Relaxed surfaces of TaCu3Se2Te2 (Cmm2)

Miller indices refer to the conventional cell with roughly a = 8.1 Å, b = 8.1 Å, c = 5.8 Å. A slab's termination, or an adsorbate's site, needn't be the most stable one. Unless it was free, the lattice is the bulk crystal's, which may come from another functional.

A (100) slab (9 Cu, 6 Se, 3 Ta and 6 Te atoms), relaxed in r2SCAN+rVV10:
24
Lattice="5.6695 0 0 0 7.9889 0 0 0 27.1254" pbc="T T F"
Se 4.26 4.055 7.388
Cu 5.504 5.967 7.712
Te 1.5 1.84 9.308
Ta 0.011 3.978 9.388
Cu 2.871 4.004 9.391
Te 1.556 6.211 9.467
Cu 0.047 1.982 11.448
Se 4.281 3.96 11.394
Cu 5.636 5.967 11.495
Se 4.285 0 11.566
Ta 0.017 0.001 13.563
Te 1.532 2.163 13.563
Te 1.519 5.808 13.563
Cu 2.88 7.98 13.563
Se 4.285 0 15.559
Cu 5.636 5.967 15.631
Cu 0.047 1.982 15.678
Se 4.281 3.96 15.731
Ta 0.011 3.978 17.737
Cu 2.871 4.004 17.734
Te 1.556 6.211 17.658
Te 1.5 1.84 17.817
Cu 5.504 5.967 19.413
Se 4.26 4.055 19.738

A (100) slab (15 Cu, 10 Se, 5 Ta and 10 Te atoms), relaxed in r2SCAN+rVV10 with the first 12 atoms held:
40
Lattice="5.6695 0 0 0 7.9889 0 0 0 35.2757" pbc="T T F"
Se 4.269 0 15.547
Cu 5.634 1.997 15.6
Cu 5.634 5.992 15.6
Se 4.269 3.994 15.654
Te 1.522 1.83 17.638
Ta 0.01 3.994 17.638
Cu 2.869 3.994 17.638
Te 1.522 6.159 17.638
Se 4.269 3.994 19.622
Se 4.269 0 19.729
Cu 5.634 1.997 19.675
Cu 5.634 5.992 19.675
Se 4.23 4.057 7.35
Cu 5.472 5.971 7.676
Te 1.471 1.844 9.269
Ta 5.651 3.982 9.35
Cu 2.844 4.009 9.354
Te 1.527 6.216 9.426
Cu 0.012 1.982 11.404
Se 4.253 3.965 11.357
Se 4.253 0.003 11.537
Cu 5.611 5.972 11.454
Ta 5.658 0.002 13.53
Te 1.502 2.166 13.515
Te 1.499 5.818 13.52
Cu 2.858 7.987 13.545
Ta 5.658 0.002 21.746
Cu 2.858 7.987 21.731
Te 1.502 2.166 21.761
Te 1.499 5.818 21.756
Se 4.253 0.003 23.738
Cu 5.611 5.972 23.822
Cu 0.012 1.982 23.872
Se 4.253 3.965 23.919
Te 1.527 6.216 25.85
Cu 2.844 4.009 25.921
Ta 5.651 3.982 25.926
Te 1.471 1.844 26.007
Cu 5.472 5.971 27.6
Se 4.23 4.057 27.926
